Relaxed structures: Ir(111) on Ti-ended CaTiO3(010) (orthorhombic perovskite structure)

The metal film is strained to fit the substrate, and the learned potential PET-MAD placed it. DFT then relaxed the substrate's upper half and the film's two nearest planes, with the rest of the film rigid.

The substrate's slab alone (24 Ca, 72 O and 24 Ti atoms), relaxed in r2SCAN+rVV10:
120
Lattice="5.3505 0 0 0 16.304 0 0 0 33.4611" pbc="T T F"
O 3.022 2.584 5.5
O 5.005 5.302 5.5
O 3.022 8.019 5.5
O 5.005 10.736 5.5
O 3.022 13.454 5.5
O 5.005 16.171 5.5
Ca 2.761 0.269 5.69
Ca 5.267 2.986 5.691
Ca 2.761 5.704 5.69
Ca 5.267 8.421 5.691
Ca 2.761 11.139 5.69
Ca 5.267 13.856 5.691
O 1.079 1.613 7.121
O 1.599 4.331 7.121
O 1.079 7.048 7.121
O 1.599 9.766 7.121
O 1.079 12.483 7.121
O 1.599 15.2 7.121
Ti 0.002 0.054 7.351
Ti 2.675 2.772 7.351
Ti 0.002 5.489 7.351
Ti 2.675 8.206 7.351
Ti 0.002 10.924 7.351
Ti 2.675 13.641 7.351
O 3.757 1.084 7.67
O 4.271 3.801 7.67
O 3.757 6.518 7.67
O 4.271 9.235 7.67
O 3.757 11.953 7.67
O 4.271 14.67 7.67
O 0.398 0.097 9.313
Ca 5.316 2.488 9.345
O 2.278 2.814 9.313
Ca 2.71 5.206 9.345
O 0.398 5.531 9.313
Ca 5.316 7.923 9.345
O 2.278 8.249 9.313
Ca 2.71 10.64 9.345
O 0.398 10.966 9.313
Ca 5.316 13.357 9.345
O 2.278 13.683 9.313
Ca 2.71 16.075 9.345
O 3.794 1.139 10.911
O 4.232 3.857 10.911
O 3.794 6.574 10.911
O 4.232 9.291 10.911
O 3.794 12.009 10.911
O 4.232 14.726 10.911
Ti 2.67 2.702 11.201
Ti 0.005 5.419 11.201
Ti 2.67 8.137 11.201
Ti 0.005 10.854 11.201
Ti 2.67 13.571 11.201
Ti 0.005 16.288 11.201
O 1.117 1.579 11.523
O 1.558 4.296 11.523
O 1.117 7.013 11.523
O 1.558 9.731 11.523
O 1.117 12.448 11.523
O 1.558 15.165 11.523
Ca 2.619 0.235 13.14
O 3.101 2.604 13.118
Ca 0.055 2.952 13.139
O 4.923 5.322 13.118
Ca 2.619 5.67 13.14
O 3.101 8.039 13.118
Ca 0.055 8.387 13.139
O 4.923 10.756 13.118
Ca 2.619 11.104 13.14
O 3.101 13.474 13.118
Ca 0.055 13.822 13.139
O 4.923 16.191 13.118
O 1.13 1.533 14.683
O 1.543 4.25 14.683
O 1.13 6.967 14.683
O 1.543 9.685 14.683
O 1.13 12.402 14.683
O 1.543 15.119 14.683
Ti 5.329 0.068 14.989
Ti 2.694 2.785 14.989
Ti 5.329 5.502 14.989
Ti 2.694 8.22 14.989
Ti 5.329 10.937 14.989
Ti 2.694 13.654 14.989
O 3.798 1.116 15.343
O 4.226 3.834 15.343
O 3.798 6.551 15.343
O 4.226 9.268 15.343
O 3.798 11.986 15.343
O 4.226 14.703 15.343
O 0.432 0.071 16.919
O 2.24 2.788 16.919
O 0.432 5.506 16.919
O 2.24 8.223 16.919
O 0.432 10.941 16.919
O 2.24 13.658 16.919
Ca 5.258 2.539 17.064
Ca 2.764 5.257 17.064
Ca 5.258 7.974 17.064
Ca 2.764 10.691 17.064
Ca 5.258 13.409 17.064
Ca 2.764 16.126 17.064
O 3.883 1.285 18.559
O 4.139 4.002 18.558
O 3.883 6.72 18.559
O 4.139 9.437 18.558
O 3.883 12.154 18.559
O 4.139 14.872 18.558
Ti 2.574 2.629 18.724
Ti 0.098 5.346 18.724
Ti 2.574 8.064 18.724
Ti 0.098 10.781 18.724
Ti 2.574 13.498 18.724
Ti 0.098 16.216 18.724
O 1.166 1.545 19.09
O 1.506 4.262 19.09
O 1.166 6.98 19.09
O 1.506 9.697 19.09
O 1.166 12.415 19.09
O 1.506 15.132 19.09

The strained film alone (56 Ir atoms), relaxed in r2SCAN+rVV10:
56
Lattice="5.3505 0 0 0 16.304 0 0 0 33.4611" pbc="T T F"
Ir 1.175 1.302 21.437
Ir 3.851 1.302 21.437
Ir 0.029 3.632 21.437
Ir 2.704 3.632 21.437
Ir 1.558 5.961 21.437
Ir 4.233 5.961 21.437
Ir 0.411 8.29 21.437
Ir 3.086 8.29 21.437
Ir 1.94 10.619 21.437
Ir 4.615 10.619 21.437
Ir 0.793 12.948 21.437
Ir 3.469 12.948 21.437
Ir 2.322 15.277 21.437
Ir 4.997 15.277 21.437
Ir 2.536 2.084 23.624
Ir 5.211 2.084 23.624
Ir 1.39 4.413 23.624
Ir 4.065 4.413 23.624
Ir 0.243 6.742 23.624
Ir 2.919 6.742 23.624
Ir 1.772 9.072 23.624
Ir 4.447 9.072 23.624
Ir 0.625 11.401 23.624
Ir 3.301 11.401 23.624
Ir 2.154 13.73 23.624
Ir 4.829 13.73 23.624
Ir 1.008 16.059 23.624
Ir 3.683 16.059 23.624
Ir 2.375 0.535 25.808
Ir 5.051 0.535 25.808
Ir 1.229 2.864 25.808
Ir 3.904 2.864 25.808
Ir 0.082 5.193 25.808
Ir 2.758 5.193 25.808
Ir 1.611 7.522 25.808
Ir 4.286 7.522 25.808
Ir 0.464 9.851 25.808
Ir 3.14 9.851 25.808
Ir 1.993 12.18 25.808
Ir 4.668 12.18 25.808
Ir 0.847 14.51 25.808
Ir 3.522 14.51 25.808
Ir 1.101 1.311 28.022
Ir 3.777 1.311 28.022
Ir 2.63 3.64 28.022
Ir 5.305 3.64 28.022
Ir 1.484 5.97 28.022
Ir 4.159 5.97 28.022
Ir 0.337 8.299 28.022
Ir 3.012 8.299 28.022
Ir 1.866 10.628 28.022
Ir 4.541 10.628 28.022
Ir 0.719 12.957 28.022
Ir 3.394 12.957 28.022
Ir 2.248 15.286 28.022
Ir 4.923 15.286 28.022
